Relaxed surfaces of Cs2Mg2RhSb3O12 (P-1)

Miller indices refer to the conventional cell with roughly a = 10.2 Å, b = 10.7 Å, c = 6.1 Å, alpha = 106.7°, beta = 90.0°, gamma = 90.0°. A slab's termination, or an adsorbate's site, needn't be the most stable one. Unless it was free, the lattice is the bulk crystal's, which may come from another functional.

A (100) slab (8 Cs, 8 Mg, 48 O, 4 Rh and 12 Sb atoms), relaxed in r2SCAN with the first 48 atoms held:
80
Lattice="6.1563 0 0 -3.0156 10.1916 0 0 0 35.9985" pbc="T T F"
O 0 0.724 12.656
O 2.942 0.707 12.698
O 1.521 3.161 13.136
O 2.938 5.708 13.241
O -0.07 5.752 13.184
O 1.39 8.31 13.23
O 4.44 3.038 13.284
O -1.528 8.457 13.257
Sb 2.946 2.086 14.125
Mg -0.094 2.057 14.176
Sb 1.456 4.849 14.218
Rh 4.535 4.849 14.218
Sb -0.034 7.613 14.311
Mg 3.007 7.641 14.26
O 4.441 1.242 15.179
O 1.523 1.388 15.206
O -0.025 3.991 15.194
O -1.527 6.66 15.151
O 2.983 3.947 15.252
O 1.392 6.537 15.3
O -0.03 8.991 15.737
O 2.913 8.974 15.779
Mg -1.654 10.003 16.507
Sb 1.491 10.016 16.552
O 3.003 0.719 17.6
O 5.919 0.745 17.586
Cs 1.29 3.117 17.645
Cs 3.379 6.504 17.602
O 1.428 8.827 18.354
O -1.585 8.906 18.4
Sb -0.108 9.822 19.3
Rh 2.97 9.822 19.3
O 4.384 0.546 20.199
O 1.371 0.625 20.245
Cs -0.58 2.949 20.997
Cs 1.509 6.335 20.954
O -0.204 8.733 20.999
O 3.036 8.707 21.013
Sb -1.708 9.628 22.047
Mg 1.437 9.641 22.092
O -0.114 0.478 22.82
O 2.829 0.461 22.862
O 1.407 2.915 23.299
O -0.184 5.506 23.347
O 4.326 2.792 23.448
O 2.824 5.461 23.405
O 1.276 8.064 23.394
O -1.642 8.21 23.42
O -1.528 9.092 8.248
O 1.543 8.923 8.337
Sb 0.01 9.777 9.197
Rh 3.056 9.918 9.187
O 4.468 0.724 9.97
O 1.477 0.74 10.091
Cs 1.825 6.467 10.598
Cs -0.405 3.177 10.753
O -0.1 8.872 10.931
O 3.114 8.95 10.87
Sb -1.586 9.883 11.912
Mg 1.537 9.868 11.977
Mg -0.202 1.829 24.337
Sb 2.834 1.848 24.274
Sb 1.342 4.599 24.393
Rh 4.421 4.601 24.386
Mg 2.887 7.395 24.425
Sb -0.147 7.364 24.474
O 4.336 1.015 25.319
O -1.647 6.404 25.323
O 1.419 1.15 25.358
O -0.136 3.739 25.368
O 2.869 3.697 25.423
O 1.28 6.275 25.474
O -0.138 8.703 25.886
O 2.759 8.645 26.052
Mg -1.731 9.807 26.631
Sb 1.387 9.868 26.742
Cs 3.213 6.262 27.719
O 2.906 0.107 27.837
O 5.87 0.38 27.755
Cs 1.243 2.648 27.969

A (010) slab (8 Cs, 8 Mg, 48 O, 4 Rh and 12 Sb atoms), relaxed in r2SCAN with the first 48 atoms held:
80
Lattice="6.1563 0 0 -0.1139 10.1668 0 0 0 35.9861" pbc="T T F"
O 4.653 1.195 12.503
O 1.415 1.172 12.65
O -0.024 3.605 13.114
O 2.892 3.59 13.089
O 4.501 6.252 13.144
O 1.357 6.207 13.225
O 3.016 8.829 13.229
O 5.958 8.872 13.245
Mg 4.491 2.534 14.049
Sb 1.48 2.579 14.034
Rh 2.959 5.33 14.162
Sb 6.037 5.33 14.162
Mg 1.426 8.127 14.275
Sb 4.437 8.082 14.289
O 2.901 1.832 15.094
O 6.116 1.789 15.078
O 4.56 4.454 15.099
O 1.417 4.409 15.179
O 3.025 7.071 15.235
O 5.942 7.056 15.209
O 4.503 9.489 15.673
O 1.265 9.466 15.82
Mg 2.996 0.345 16.464
Sb 6.112 0.396 16.491
O 4.618 1.26 17.423
O 1.381 1.411 17.542
Cs 3.368 3.714 17.52
Cs 1.498 7.069 17.608
O 2.813 9.541 18.422
O 5.961 9.482 18.379
Sb 1.445 0.371 19.256
Rh 4.523 0.371 19.256
O 2.972 1.426 20.133
O 6.12 1.367 20.09
Cs 1.279 3.839 20.904
Cs 5.565 7.194 20.992
O 1.396 9.496 20.97
O 4.315 9.648 21.089
Sb 2.935 0.345 22.021
Mg 6.051 0.396 22.048
O 1.512 1.442 22.692
O 4.43 1.419 22.839
O 5.908 3.837 23.277
O 2.991 3.852 23.303
O 1.36 6.499 23.333
O 4.373 6.454 23.413
O 2.817 9.119 23.433
O 6.032 9.076 23.417
O 5.979 9.331 8.219
O 2.867 9.161 8.313
Rh 1.489 0.045 9.142
Sb 4.418 10.015 9.126
O 3.116 1.063 9.856
O 6.077 1.072 9.981
Cs 4.551 3.573 10.612
Cs 2.535 6.838 10.676
O 4.54 9.154 10.872
O 1.33 9.391 10.902
Mg 3.047 0.146 11.907
Sb 6.07 0.104 11.855
Mg 1.353 2.791 24.232
Sb 4.499 2.838 24.207
Sb 2.89 5.574 24.356
Rh 5.976 5.578 24.358
Sb 1.298 8.335 24.488
Mg 4.441 8.359 24.45
O 2.987 2.061 25.257
O 5.92 2.077 25.26
O 1.414 4.693 25.304
O 4.433 4.653 25.371
O 2.8 7.282 25.407
O 6.039 7.311 25.435
O 1.397 9.703 25.879
O 4.271 9.626 26.043
Mg 6.033 0.628 26.603
Sb 3.046 0.73 26.704
O 1.515 1.25 27.706
O 4.485 1.364 27.791
Cs 0.096 3.714 27.803
Cs 4.429 7.33 27.767

A (11-2) slab (16 Cs, 16 Mg, 96 O, 8 Rh and 24 Sb atoms), relaxed in r2SCAN with the first 60 atoms held:
160
Lattice="14.5386 0 0 0.5694 14.8442 0 0 0 29.3785" pbc="T T F"
Mg 10.141 9.74 12.509
Sb 2.642 2.351 12.561
O 12.716 13.894 12.651
O 13.905 4.045 12.837
O 5.188 6.53 12.802
O 2.638 0.401 12.874
O 10.345 7.764 13.02
O 6.934 11.31 13.03
Rh 4.738 4.577 13.212
Sb 12.008 4.577 13.212
Rh 5.023 11.999 13.212
Sb 12.292 11.999 13.212
O 13.67 1.39 13.404
O 3.112 12.688 13.393
O 6.838 8.753 13.549
O 4.289 2.624 13.622
O 10.11 5.108 13.587
O 11.869 10.104 13.773
Sb 6.834 6.803 13.863
Mg 14.443 14.258 13.914
O 1.685 2.868 14.148
Cs 1.367 5.957 14.1
Cs 10.831 1.09 14.321
O 9.25 10.276 14.29
O 6.401 4.762 14.421
O 12.431 6.202 14.393
O 13.855 12.199 14.372
O 5.451 13.566 14.476
Mg 14.27 2.859 14.672
Sb 10.362 6.811 14.684
Sb 7.309 10.342 14.694
Mg 3.402 14.294 14.706
O 12.221 3.586 14.903
O 3.817 4.953 15.007
O 5.241 10.951 14.986
O 11.27 12.39 14.957
Cs 6.271 1.219 15.057
O 8.422 6.877 15.088
O 1.447 14.284 15.23
Cs 1.766 11.196 15.279
Mg 3.228 2.895 15.464
Sb 10.837 10.35 15.516
O 5.803 7.049 15.606
O 10.833 8.4 15.829
O 7.562 12.044 15.792
O 13.382 14.529 15.757
O 3.431 0.919 15.974
O 14.559 4.465 15.985
Sb 5.379 5.154 16.167
Rh 12.648 5.154 16.167
Sb 5.664 12.576 16.167
Rh 12.933 12.576 16.167
O 10.737 5.843 16.348
O 7.327 9.389 16.359
O 14.464 1.908 16.504
O 3.766 13.107 16.542
O 12.484 10.623 16.576
O 4.955 3.259 16.728
Sb 15.029 14.802 16.818
Mg 7.53 7.413 16.869
O 7.981 9.281 8.373
Cs 0.32 5.087 8.633
O 3.87 12.426 8.603
Sb 5.953 9.118 8.701
Cs 5.533 14.563 8.777
O 2.706 3.435 8.944
O 10.044 11.124 9.122
Mg 2.017 12.935 9.054
O 14.687 13.147 9.272
O 3.852 9.632 9.354
O 4.345 5.832 9.719
Sb 9.395 9.291 9.658
Mg 2.108 1.695 9.774
O 9.748 7.454 9.834
O 6.161 10.888 9.769
O 11.98 13.275 9.916
O 2.682 14.619 10.013
O 13.186 3.404 10.139
O 9.62 4.681 10.193
Sb 4.245 11.322 10.157
Sb 3.958 4.078 10.281
Rh 11.525 11.449 10.346
Rh 11.276 4.026 10.414
O 6.139 8.175 10.408
O 13.175 0.738 10.592
O 11.201 9.574 10.703
O 2.399 11.925 10.76
Cs 8.251 12.796 10.846
Sb 13.729 13.636 10.82
O 3.74 2.103 10.883
Mg 6.04 6.297 10.957
O 1.059 2.317 11.306
O 5.632 4.191 11.342
O 8.561 9.802 11.311
Cs 3.063 8.034 11.391
O 4.753 13.023 11.419
O 11.78 5.567 11.49
Mg 9.653 6.477 11.52
O 13.256 11.6 11.495
Sb 13.634 2.278 11.691
Mg 6.601 9.7 11.678
Sb 2.739 13.639 11.732
Cs 13.237 8.183 11.941
O 11.584 2.929 12.042
O 3.008 4.38 12.031
O 4.608 10.489 11.989
O 10.686 11.817 12.048
O 0.799 13.76 12.115
O 7.742 6.266 12.223
Cs 8.131 3.3 12.27
Cs 9.54 13.853 17.109
O 9.929 10.887 17.156
O 2.334 3.393 17.263
O 6.985 5.336 17.33
O 14.663 12.773 17.348
O 6.087 14.224 17.336
O 13.063 6.664 17.389
Cs 4.435 8.969 17.437
Sb 0.394 3.513 17.646
Sb 3.468 0.031 17.687
Mg 11.07 7.453 17.701
O 4.415 5.553 17.883
Mg 8.018 10.676 17.859
O 5.891 11.586 17.889
O 12.918 4.13 17.959
Cs 14.608 9.118 17.987
O 12.039 12.962 18.037
O 9.111 7.35 18.067
O 2.074 14.836 18.072
Mg 11.631 10.855 18.422
O 13.362 0.206 18.495
Cs 9.421 4.357 18.533
Sb 3.942 3.517 18.559
O 0.734 5.228 18.618
O 6.47 7.579 18.675
O 3.927 1.57 18.786
Rh 6.147 5.704 19.032
O 11.532 8.978 18.971
Rh 6.395 13.127 18.965
Sb 13.713 13.074 19.097
Sb 13.426 5.831 19.221
O 8.052 12.472 19.186
O 4.486 13.748 19.239
O 0.451 2.534 19.365
O 5.691 3.878 19.462
O 7.923 9.698 19.545
Mg 0.455 0.614 19.604
O 11.511 6.265 19.609
Sb 8.276 7.861 19.72
O 13.326 11.321 19.66
O 13.819 7.521 20.024
O 2.984 4.006 20.107
Mg 1.116 4.218 20.324
O 7.628 6.029 20.257
O 14.965 13.717 20.435
Cs 12.138 2.59 20.601
Sb 11.719 8.035 20.677
Cs 2.812 12.066 20.745
O 13.801 4.727 20.776
O 9.69 7.871 21.005

A (1-11) slab (12 Cs, 12 Mg, 72 O, 6 Rh and 18 Sb atoms), relaxed in r2SCAN with the first 57 atoms held:
120
Lattice="10.6284 0 0 1.5428 11.8448 0 0 0 32.2169" pbc="T T F"
Mg 3.13 7.292 12.458
O 4.597 5.866 12.609
Sb 11.007 4.958 12.834
O 3.541 3.115 12.895
O 3.181 0.052 12.962
O 4.479 8.869 12.992
O 6.297 3.833 13.242
O 7.532 6.239 13.256
Cs 9.548 1.272 13.53
Cs 10.722 9.295 13.672
O 9.233 4.28 13.896
O 10.518 6.553 13.864
O 1.705 1.805 14.332
Mg 5.697 5.681 14.306
O 2.875 10.562 14.325
O 1.612 4.667 14.4
O 2.595 7.6 14.39
Sb 2.99 3.314 14.814
Sb 2.722 0.14 14.861
Rh 8.808 6.063 14.861
Sb 3.997 8.812 14.909
O 4.392 4.525 15.333
O 5.375 7.459 15.323
O 4.112 1.564 15.398
Mg 1.29 6.444 15.417
O 5.282 10.321 15.391
O 8.382 7.846 15.827
O 7.098 5.572 15.859
Cs 6.894 2.831 16.051
Cs 8.067 10.854 16.193
O 10.084 5.886 16.467
O 11.318 8.293 16.481
O 2.508 3.257 16.731
O 2.263 0.229 16.761
O 3.446 9.01 16.828
Sb 6.608 7.168 16.889
O 2.39 6.26 17.114
Mg 3.857 4.834 17.265
Rh 3.596 1.656 17.394
Sb 9.681 7.579 17.394
Mg 4.877 10.324 17.524
O 6.343 8.898 17.675
Sb 2.125 7.989 17.9
O 4.928 3.083 18.027
O 5.288 6.147 17.96
O 4.683 0.056 18.057
O 8.044 6.864 18.308
O 9.279 9.271 18.321
Cs 0.666 4.304 18.596
Cs 0.298 0.481 18.737
O 1.636 9.585 18.929
O 10.98 7.311 18.961
O 3.079 1.749 19.391
O 3.452 4.836 19.398
Mg 7.444 8.713 19.372
O 3.359 7.698 19.465
O 4.342 10.632 19.456
Cs 9.688 6.166 7.678
O 5.769 2.773 8.398
O 8.498 3.958 8.916
O 1.722 10.653 8.993
O 1.002 4.602 9.153
O 1.318 7.42 9.185
O 10.54 1.665 9.31
Mg 4.018 2.669 9.393
Sb 2.682 8.926 9.617
Rh 6.982 3.248 9.679
Sb 1.084 0.321 9.828
O 2.715 1.396 10.046
Sb 2.185 5.8 9.964
Mg 10.152 3.421 10.12
O 3.597 4.394 10.258
O 3.645 7.083 10.263
O 3.988 10.525 10.391
O 6.584 4.858 10.772
O 5.358 2.541 10.889
Cs 6.381 7.803 11.029
Cs 6.754 11.606 11.042
O 8.245 2.905 11.297
O 9.591 5.268 11.411
O 2.171 9.019 11.539
O 0.782 0.252 11.743
O 1.705 6.003 11.835
Sb 4.857 4.14 11.863
O 0.671 3.264 11.963
Mg 2.118 1.817 12.188
Sb 7.955 4.564 12.323
Rh 3.417 10.466 12.308
Sb 4.439 3.171 19.926
Sb 4.735 6.358 19.865
Rh 10.561 9.065 19.927
Sb 5.766 11.827 19.994
O 5.517 1.56 20.401
O 6.107 7.584 20.367
O 7.161 10.502 20.351
O 5.865 4.573 20.494
Mg 3.097 9.435 20.492
O 8.893 8.613 20.926
O 10.249 10.821 20.999
Cs 8.372 1.977 21.351
O 1.253 8.697 21.452
O 4.236 6.271 21.737
O 2.328 11.356 21.777
O 3.65 0.251 21.86
O 4.046 3.342 21.862
Sb 8.301 10.196 22.053
O 4.129 9.27 22.245
Mg 5.649 7.979 22.252
Mg 5.212 1.533 22.442
Rh 5.462 4.708 22.44
Sb 11.459 10.23 22.536
O 6.569 0.132 22.674
O 6.367 3.155 22.925
O 7.081 9.072 22.977
Sb 3.847 10.981 23.122
Cs 8.888 6.835 23.267
O 6.027 6.099 23.425
O 9.801 9.792 23.409
Cs 2.548 7.092 23.802
O 2.003 10.071 24.029

A (101) slab (12 Cs, 12 Mg, 72 O, 6 Rh and 18 Sb atoms), relaxed in r2SCAN with the first 54 atoms held:
120
Lattice="10.6645 0 0 -2.0821 11.762 0 0 0 31.508" pbc="T T F"
O 0.45 7.351 12.447
Mg 9.246 6.217 12.524
O 8 4.662 12.872
O 8.578 1.745 12.979
O 7.066 10.45 12.987
O 7.989 7.743 13.15
O 6.127 2.805 13.274
O 4.994 5.613 13.366
O 5.227 8.563 13.45
O 4.688 11.6 13.372
Sb 3.908 7.128 13.82
O 2.119 5.896 13.943
Cs 3.41 3.137 13.961
Cs 2.04 11.128 14.147
Mg 6.549 4.645 14.289
O 2.558 8.432 14.388
Rh 7.173 1.521 14.475
Rh 0.8 7.402 14.475
O -0.959 6.373 14.562
Mg 5.715 10.16 14.661
Cs -0.441 3.677 14.803
O -0.52 8.908 15.006
Cs -1.811 11.668 14.989
Sb 8.355 7.676 15.13
O 7.037 6.241 15.5
O 7.576 3.205 15.578
O 7.27 9.191 15.584
O 8.219 0.238 15.676
O 4.275 7.062 15.8
O 5.768 1.298 15.971
O 5.198 4.355 15.963
O 4.264 10.143 16.078
Mg 3.018 8.587 16.426
O 1.15 7.454 16.503
Sb 5.61 6.117 16.906
Sb 6.266 3.002 17.017
Sb -0.107 8.883 17.017
O 1.487 10.099 16.955
O 8.963 7.667 17.079
Sb 4.841 11.649 17.128
O -1.363 10.312 17.531
Mg 7.433 9.178 17.608
O 6.187 7.623 17.955
O 7.335 1.649 18.071
O 6.765 4.706 18.063
O 6.176 10.704 18.234
O 4.314 5.766 18.358
O 3.181 8.574 18.45
O 4.957 2.799 18.456
O 3.414 11.524 18.533
Sb 2.095 10.089 18.904
Cs 1.597 6.098 19.045
O 0.306 8.857 19.027
Cs 2.309 2.327 19.231
Cs 6.711 0.74 6.11
O 6.676 2.591 8.204
O 5.973 11.536 8.159
O 6.808 5.519 8.289
O 6.901 8.713 8.275
O 3.871 3.224 8.596
Sb 5.684 4.103 8.823
Cs 4.125 8.375 8.781
O 0.709 3.603 9.09
Mg 7.96 1.429 9.224
Rh 2.625 4.54 9.353
O 4.299 5.539 9.372
Mg 7.351 7.083 9.404
Rh 6.915 10.261 9.352
Cs 1.38 1.035 9.689
Cs -0.039 8.769 9.946
O 1.241 5.995 9.962
Sb -0.495 4.654 10.128
O 8.807 3.249 10.349
O 9.073 6.207 10.298
O 9.351 0.304 10.468
O 8.007 9.017 10.636
O 6.023 4.072 10.786
O 6.932 1.386 10.942
O 5.575 10.103 10.85
O 6.082 7.194 10.975
O 2.871 4.454 11.315
Mg 4.855 5.689 11.336
Sb 7.404 3.134 11.834
Sb 8.088 0.042 11.933
Sb 1.712 5.966 11.926
O 3.312 7.121 11.863
O 0.095 4.685 12.002
Sb 6.685 8.688 12.029
Mg 4.782 7.613 19.306
Rh 5.374 4.503 19.53
O 0.76 11.394 19.483
O 7.907 9.335 19.626
Rh -1.015 10.357 19.56
Mg 6.001 1.363 19.738
O 10.397 0.128 20.055
Sb 6.58 10.68 20.182
Cs 9.169 3.058 20.443
O 5.269 9.177 20.506
O 5.84 6.192 20.615
O 7.493 0.356 20.69
O 6.44 3.244 20.708
O 2.462 10 20.947
O 3.969 4.316 21.013
O 3.278 7.309 21.159
O 4.492 1.395 21.25
Mg 1.073 11.639 21.48
O -0.691 10.375 21.634
Sb 3.96 9.102 21.939
Sb 4.564 5.996 22.037
Sb 0.152 0.132 22.058
O 1.723 1.199 22.053
Cs 8.184 7.782 22.095
O 7.16 10.548 22.092
Sb 5.312 2.856 22.231
Mg 7.629 0.352 22.738
O 9.517 1.267 22.831
O 4.905 7.643 23.061
O 4.279 10.508 23.102
O 6.498 1.915 23.311
O 5.177 4.583 23.287

A (011) slab (12 Cs, 12 Mg, 72 O, 6 Rh and 18 Sb atoms), relaxed in r2SCAN with the first 56 atoms held:
120
Lattice="10.1674 0 0 0.3511 13.7905 0 0 0 31.1981" pbc="T T F"
O 3.536 2.594 12.738
O 8.805 2.768 12.741
Mg 0.311 7.207 12.651
O 4.402 5.113 12.921
O 1.368 11.922 12.864
Cs 7.2 12.918 13.11
O 9.438 5.538 13.307
Sb 5.262 3.419 13.388
Sb 0.354 10.314 13.388
O 1.087 1.3 13.468
Cs 3.676 7.711 13.666
O 6.123 1.725 13.854
O 9.508 8.707 13.912
O 1.72 4.07 14.035
O 6.989 4.244 14.038
Mg 0.397 13.422 14.124
Cs 3.824 11.618 14.405
Sb 2.494 2.268 14.461
O 1.208 6.816 14.504
Mg 8.041 2.44 14.629
O 9.48 11.545 14.582
O 3.489 0.61 14.875
Sb 0.328 5.127 14.972
O 8.726 0.591 15.105
O 1.393 9.926 15.115
O 4.324 3.143 15.201
O 9.382 3.68 15.562
Rh 5.228 1.345 15.662
Rh 0.32 8.24 15.662
O 1.425 12.8 15.762
O 6.483 13.338 16.123
O 1.73 2.099 16.219
O 9.414 6.554 16.208
O 6.967 2.08 16.448
Sb 0.312 11.353 16.352
Mg 2.414 0.25 16.695
O 1.327 4.935 16.742
O 9.599 9.665 16.82
Sb 7.962 0.422 16.863
Cs 6.983 4.862 16.919
Mg 0.242 3.058 17.199
O 3.818 12.236 17.286
O 9.087 12.41 17.289
O 1.299 7.773 17.412
O 4.333 0.964 17.469
Cs 7.131 8.769 17.658
O 9.369 1.389 17.855
Sb 0.285 6.166 17.936
Sb 5.545 13.061 17.936
O 1.369 10.942 18.016
Cs 3.607 3.562 18.214
O 6.405 11.367 18.402
O 9.439 4.558 18.46
O 6.92 0.096 18.586
O 2.002 13.712 18.583
Mg 0.328 9.273 18.672
O 3.717 6.826 8.114
Cs 7.057 2.921 8.789
O 1.162 5.284 8.862
Sb 5.294 7.33 9.018
O 6.788 8.428 9.239
O 6.327 5.746 9.312
O 1.845 8.188 9.457
Sb 2.419 6.312 9.808
Cs 3.349 1.709 9.855
Mg 0.161 3.975 9.899
O 1.306 11.012 9.904
O 9.376 2.189 9.986
Mg 8.035 6.699 10.182
O 3.604 4.765 10.303
Sb 0.658 9.304 10.479
O 8.788 4.918 10.579
O 1.14 0.215 10.699
O 4.363 7.266 10.727
O 9.468 7.957 10.841
Rh 5.303 5.459 11.149
Rh 0.498 12.402 11.171
O 1.268 3.16 11.277
Sb 0.075 1.661 11.644
O 6.214 3.696 11.58
O 1.748 6.223 11.631
O 9.553 10.675 11.659
O 7.023 6.244 11.963
Mg 2.517 4.4 12.156
Sb 8.045 4.551 12.336
O 1.472 9.06 12.258
Cs 7.049 9.116 12.297
O 9.67 13.778 12.255
O 1.118 2.7 19.018
Sb 2.763 11.923 19.007
O 9.384 7.448 19.094
Mg 8.278 12.118 19.156
Cs 3.873 7.387 19.343
O 3.674 10.192 19.388
Sb 0.28 0.988 19.527
O 9.062 10.296 19.565
O 1.284 5.813 19.673
O 4.537 12.73 19.751
O 9.627 13.363 20.075
Rh 0.294 4.096 20.242
Rh 5.455 10.887 20.27
O 1.373 8.511 20.632
O 6.525 9.269 20.594
O 9.49 2.408 20.846
O 1.894 11.733 20.761
Sb 10.15 7.172 20.884
O 7.113 11.71 21.021
O 1.438 0.774 21.168
Mg 2.664 9.988 21.159
Sb 8.252 10.06 21.283
O 9.569 5.432 21.437
Cs 7.042 0.851 21.617
O 1.491 3.603 21.613
Mg 10.433 12.561 21.695
O 8.851 8.224 21.824
O 4.418 10.578 21.878
O 9.474 10.984 22.38
Sb 0.521 1.925 22.493
Cs 3.919 13.141 22.718
O 9.657 0.329 22.937

A (011) slab (12 Cs, 12 Mg, 72 O, 6 Rh and 18 Sb atoms), relaxed in r2SCAN with the first 56 atoms held:
120
Lattice="10.1674 0 0 0.3511 13.7905 0 0 0 31.1981" pbc="T T F"
O 3.536 2.594 12.738
O 8.805 2.768 12.741
Mg 0.311 7.207 12.651
O 4.402 5.113 12.921
O 1.368 11.922 12.864
Cs 7.2 12.918 13.11
O 9.438 5.538 13.307
Sb 5.262 3.419 13.388
Sb 0.354 10.314 13.388
O 1.087 1.3 13.468
Cs 3.676 7.711 13.666
O 6.123 1.725 13.854
O 9.508 8.707 13.912
O 1.72 4.07 14.035
O 6.989 4.244 14.038
Mg 0.397 13.422 14.124
Cs 3.824 11.618 14.405
Sb 2.494 2.268 14.461
O 1.208 6.816 14.504
Mg 8.041 2.44 14.629
O 9.48 11.545 14.582
O 3.489 0.61 14.875
Sb 0.328 5.127 14.972
O 8.726 0.591 15.105
O 1.393 9.926 15.115
O 4.324 3.143 15.201
O 9.382 3.68 15.562
Rh 5.228 1.345 15.662
Rh 0.32 8.24 15.662
O 1.425 12.8 15.762
O 6.483 13.338 16.123
O 1.73 2.099 16.219
O 9.414 6.554 16.208
O 6.967 2.08 16.448
Sb 0.312 11.353 16.352
Mg 2.414 0.25 16.695
O 1.327 4.935 16.742
O 9.599 9.665 16.82
Sb 7.962 0.422 16.863
Cs 6.983 4.862 16.919
Mg 0.242 3.058 17.199
O 3.818 12.236 17.286
O 9.087 12.41 17.289
O 1.299 7.773 17.412
O 4.333 0.964 17.469
Cs 7.131 8.769 17.658
O 9.369 1.389 17.855
Sb 0.285 6.166 17.936
Sb 5.545 13.061 17.936
O 1.369 10.942 18.016
Cs 3.607 3.562 18.214
O 6.405 11.367 18.402
O 9.439 4.558 18.46
O 6.92 0.096 18.586
O 2.002 13.712 18.583
Mg 0.328 9.273 18.672
O 3.715 6.828 8.112
Cs 7.06 2.924 8.789
O 1.163 5.282 8.86
Sb 5.292 7.331 9.017
O 6.784 8.431 9.24
O 6.326 5.747 9.312
O 1.842 8.188 9.455
Cs 3.346 1.719 9.848
Sb 2.418 6.312 9.806
Mg 0.162 3.977 9.9
O 1.301 11.013 9.9
O 9.38 2.188 9.985
Mg 8.033 6.7 10.183
O 3.603 4.765 10.302
Sb 0.655 9.305 10.478
O 8.786 4.916 10.578
O 1.14 0.214 10.701
O 4.36 7.264 10.725
O 9.465 7.959 10.839
Rh 5.301 5.458 11.148
Rh 0.5 12.403 11.172
O 1.268 3.161 11.278
Sb 0.075 1.664 11.647
O 6.213 3.694 11.58
O 1.744 6.222 11.627
O 9.554 10.679 11.658
O 7.022 6.243 11.962
Mg 2.516 4.403 12.159
Sb 8.045 4.553 12.338
O 1.47 9.061 12.254
Cs 7.048 9.108 12.317
O 9.671 13.778 12.254
O 1.102 2.704 19.038
Sb 2.781 11.906 18.996
O 9.352 7.443 19.091
Mg 8.287 12.131 19.143
O 3.761 10.209 19.31
Sb 0.282 0.981 19.526
O 9.1 10.337 19.552
O 1.224 5.8 19.714
O 4.557 12.729 19.757
O 9.646 13.342 20.077
Rh 5.487 10.876 20.243
Rh 0.248 4.089 20.259
O 1.282 8.534 20.641
O 6.613 9.255 20.619
O 1.949 11.652 20.76
O 9.471 2.368 20.857
Sb 10.137 7.149 20.863
Mg 2.753 9.833 20.994
O 7.131 11.707 21.015
O 1.437 0.741 21.178
Sb 8.314 10.081 21.261
O 9.501 5.43 21.451
Cs 7.042 0.819 21.601
O 1.438 3.598 21.64
Mg 0.324 12.534 21.679
O 8.819 8.206 21.838
O 4.468 10.287 21.879
O 9.492 10.988 22.411
Sb 0.511 1.889 22.498
Cs 5.706 7.746 22.71
Cs 3.932 12.941 22.66
O 9.67 0.28 22.953

A (2-11) slab (12 Cs, 12 Mg, 72 O, 6 Rh and 18 Sb atoms), relaxed in r2SCAN with the first 44 atoms held:
120
Lattice="10.6284 0 0 3.2895 15.715 0 0 0 29.2205" pbc="T T F"
O 4.928 7.205 12.431
Cs 11.295 8.543 12.576
O 10.129 15.506 12.631
Mg 3.037 14.047 12.695
O 9.775 0.425 13.106
Sb 4.737 10.89 13.133
O 1.903 1.217 13.204
O 3.452 9.306 13.163
O 6.139 12.204 13.234
Mg 3.334 2.684 13.439
O 4.683 4.349 13.436
O 8.845 13.365 13.394
Cs 10.926 4.971 13.942
O 11.83 13.858 13.869
Sb 8.355 15.207 13.855
O 4.801 1.383 14.041
Sb 8.138 0.044 14.201
O 3.079 6.381 14.152
Sb 4.469 7.901 14.201
O 5.859 9.421 14.25
O 4.137 14.419 14.361
Sb 0.583 0.595 14.547
O 7.736 1.944 14.533
Cs 8.64 10.831 14.46
O 10.722 2.437 15.007
O 4.254 11.453 14.966
Mg 5.604 13.118 14.963
O 2.799 3.598 15.168
O 5.486 6.496 15.239
O 7.034 14.586 15.198
Sb 4.201 4.912 15.269
O 9.791 15.377 15.296
Mg 5.901 1.755 15.707
O 9.437 0.296 15.77
Cs 8.271 7.259 15.826
O 4.01 8.597 15.97
O 1.816 0.824 16.123
Rh 9.012 2.295 16.11
O 5.579 3.765 16.097
Rh 5.342 10.152 16.11
O 6.675 11.707 16.249
O 8.586 4.294 16.449
Cs 13.041 13.046 16.394
Mg 1.494 2.835 16.513
O 4.493 15.19 8.027
Cs 8.405 14.067 8.095
O 12.15 7.627 8.506
Rh 2.104 0.959 8.574
O 3.322 2.503 8.631
O 8.409 11.311 8.801
O 1.882 4.834 9.201
Mg 11.695 9.366 9.194
O 11.35 11.471 9.247
Sb 2.758 6.553 9.408
O 4.343 7.584 9.371
O 3.396 12.534 9.435
Mg 4.793 13.82 9.636
Cs 9.329 0.28 9.738
O 6.413 15.526 9.71
Sb 6.597 10.858 9.82
Cs 7.048 7.207 10.103
O 6.338 12.744 10.137
O 1.467 1.861 10.219
O 10.015 9.299 10.206
Sb 2.861 3.445 10.294
Sb 9.649 11.19 10.288
O 4.214 4.907 10.487
O 2.425 9.883 10.543
Sb 12.801 11.811 10.655
O 9.361 13.164 10.76
Mg 3.908 8.673 11.14
O 12.191 13.659 11.216
O 2.476 6.941 11.285
O 4.339 14.887 11.311
O 5.311 10.102 11.433
O 7.961 10.911 11.367
Sb 2.499 0.42 11.5
O 3.758 1.998 11.463
Cs 6.576 2.827 11.915
O 10.963 11.529 11.916
Mg 7.424 12.935 11.851
O 2.295 4.111 12.09
Rh 3.625 5.635 12.298
Rh 10.555 13.482 12.28
O 7.115 14.949 12.308
O 3.321 12.042 12.353
O 11.437 4.98 16.888
O 4.673 0.948 17.009
O 3.619 5.794 17.038
Sb 6.499 15.405 17.046
O 7.337 2.154 17.221
O 6.541 8.907 17.167
O 5.145 13.825 17.163
Mg 5.093 7.227 17.308
O 10.298 2.613 17.671
Sb 6.703 3.954 17.821
Sb 9.798 4.465 18.027
O 6.525 5.903 18.008
O 4.866 10.942 17.968
Sb 6.305 12.418 17.961
O 7.58 13.865 18.029
O 2.576 3.312 18.181
Sb 2.208 5.17 18.245
Cs 2.157 9.345 18.217
Cs 10.186 15.279 18.336
Mg 4.038 2.087 18.486
O 9.606 6.419 18.465
O 2.804 0.499 18.75
O 5.447 3.254 19.033
O 4.621 8.317 19.046
Sb 6.159 9.418 19.001
O 8.218 4.195 19.165
O 1.877 6.731 19.278
O 6.985 11.241 19.384
O 11.204 4.575 19.539
Mg 7.807 6.505 19.536
O 7.431 8.404 19.897
Cs 0.668 1.541 20.163
Rh 10.633 6.349 20.183
O 9.129 6.583 21.102
